Relaxed surfaces of CaSr2F6 (I4/mmm)

Miller indices refer to the conventional cell with roughly a = 4.0 Å, c = 17.0 Å. A slab's termination, or an adsorbate's site, needn't be the most stable one. Unless it was free, the lattice is the bulk crystal's, which may come from another functional.

A (103) slab (4 Ca, 24 F and 8 Sr atoms), relaxed in r2SCAN+rVV10:
36
Lattice="3.9883 0 0 -1.9941 10.4073 0 0 0 26.9277" pbc="T T F"
F 1.994 5.814 7.695
F 0 2.148 7.788
F 0 9.369 7.836
Sr 1.994 3.427 8.506
Sr 0 7.001 8.54
Ca 1.994 10.395 8.673
F 0 4.64 9.342
F 1.994 1.1 9.407
F 1.994 8.163 9.456
F 1.994 3.495 10.971
F 0 7.028 11.02
F 1.994 10.333 11.009
Sr 1.994 1.14 11.827
Sr 0 4.696 11.825
Ca 1.994 8.102 11.835
F 0 2.353 12.636
F 0 9.184 12.616
F 1.994 5.888 12.683
F 1.994 8.049 14.245
F 1.994 1.176 14.292
F 0 4.753 14.312
Sr 0 2.39 15.101
Ca 1.994 5.834 15.092
Sr 0 9.241 15.102
F 1.994 3.604 15.919
F 0 6.908 15.907
F 0 0.035 15.956
F 0 2.429 17.521
F 1.994 5.774 17.472
F 0 9.296 17.586
Ca 1.994 3.542 18.254
Sr 0 0.102 18.422
Sr 0 6.936 18.387
F 1.994 1.382 19.14
F 0 4.568 19.092
F 1.994 8.123 19.233

A (102) slab (6 Ca, 36 F and 12 Sr atoms), relaxed in r2SCAN+rVV10 with the first 24 atoms held:
54
Lattice="3.9883 0 0 0 18.8073 0 0 0 26.7985" pbc="T T F"
F 1.994 3.127 11.312
F 1.994 12.53 11.312
Sr 1.994 17.105 11.252
F 0 9.031 11.875
Ca 0 13.733 11.875
F 0 18.435 11.875
F 1.994 5.531 12.438
F 1.994 14.935 12.438
Sr 1.994 10.361 12.498
F 0 2.281 13.118
Sr 0 6.855 13.058
F 0 11.685 13.118
Ca 1.994 3.483 13.681
F 1.994 8.185 13.681
F 1.994 17.589 13.681
F 0 4.686 14.244
F 0 14.089 14.244
Sr 0 0.111 14.304
F 1.994 1.435 14.924
F 1.994 10.839 14.924
Sr 1.994 15.413 14.864
F 0 7.339 15.487
Ca 0 12.041 15.487
F 0 16.743 15.487
F 1.994 14.067 7.699
F 0 10.667 8.222
Ca 0 15.218 8.49
F 1.994 16.381 8.849
F 1.994 7.129 8.915
Sr 1.994 11.937 8.87
Sr 0 8.48 9.447
F 0 4.007 9.504
F 0 13.259 9.566
F 1.994 0.542 10.082
Ca 1.994 5.146 10.149
F 1.994 9.815 10.071
Sr 0 1.807 10.656
F 0 6.375 10.688
F 0 15.726 10.688
F 1.994 3.866 16.014
F 1.994 13.285 16.044
Sr 1.994 8.665 16.113
F 0 9.962 16.609
F 0 0.609 16.675
Sr 0 5.177 16.69
Ca 1.994 1.837 17.197
F 1.994 6.463 17.343
F 1.994 15.976 17.289
F 0 2.985 17.838
F 0 12.641 17.821
Sr 0 17.314 17.92
Sr 1.994 13.857 18.386
F 1.994 18.667 18.444
F 0 15.145 19.161

A (101) slab (3 Ca, 18 F and 6 Sr atoms), relaxed in r2SCAN+rVV10:
27
Lattice="3.9883 0 0 -1.9941 8.7463 0 0 0 26.4444" pbc="T T F"
F 0 1.555 7.809
Sr 1.994 2.998 8.125
F 0 4.368 8.229
F 0 7.555 9.036
Ca 1.994 8.718 9.478
F 1.994 1.304 9.779
F 1.994 4.11 10.258
Sr 0 5.572 10.474
F 1.994 6.954 10.968
F 0 0.825 11.651
Sr 1.994 2.266 11.999
F 0 3.7 12.197
F 0 6.542 12.842
Ca 1.994 7.837 13.222
F 1.994 0.386 13.602
F 1.994 3.228 14.248
Sr 0 4.662 14.445
F 1.994 6.102 14.793
F 1.994 8.72 15.477
Sr 1.994 1.356 15.971
F 0 2.818 16.186
F 0 5.624 16.665
Ca 1.994 6.956 16.966
F 0 8.119 17.408
F 1.994 2.559 18.215
Sr 0 3.93 18.319
F 1.994 5.373 18.635

A (105) slab (4 Ca, 24 F and 8 Sr atoms), relaxed in r2SCAN+rVV10:
36
Lattice="3.9883 0 0 -1.9941 13.1125 0 0 0 27.056" pbc="T T F"
F 1.994 3.094 7.858
Sr 0 3.963 8.716
F 0 6.366 8.678
F 1.994 9.361 9.423
Ca 1.994 7.085 9.788
F 1.994 4.799 10.03
F 0 12.879 10.292
Sr 0 10.389 10.416
F 0 7.936 10.771
F 0 3.081 11.04
Sr 0 0.659 11.403
F 1.994 11.334 11.549
F 1.994 6.405 12.062
Ca 1.994 3.993 12.2
F 1.994 1.65 12.511
F 0 9.814 12.82
Sr 0 7.347 13.123
F 0 4.808 13.221
F 0 0.189 13.835
Sr 1.994 10.761 13.933
F 1.994 8.294 14.236
F 1.994 3.346 14.545
Ca 1.994 1.003 14.856
F 0 11.704 14.994
F 0 6.774 15.507
Sr 0 4.337 15.653
F 0 1.915 16.016
F 1.994 10.173 16.285
Sr 1.994 7.719 16.64
F 1.994 5.23 16.764
F 1.994 0.197 17.026
Ca 0 11.024 17.268
F 0 8.748 17.633
Sr 0 1.033 18.34
F 1.994 11.742 18.378
F 1.994 1.902 19.198
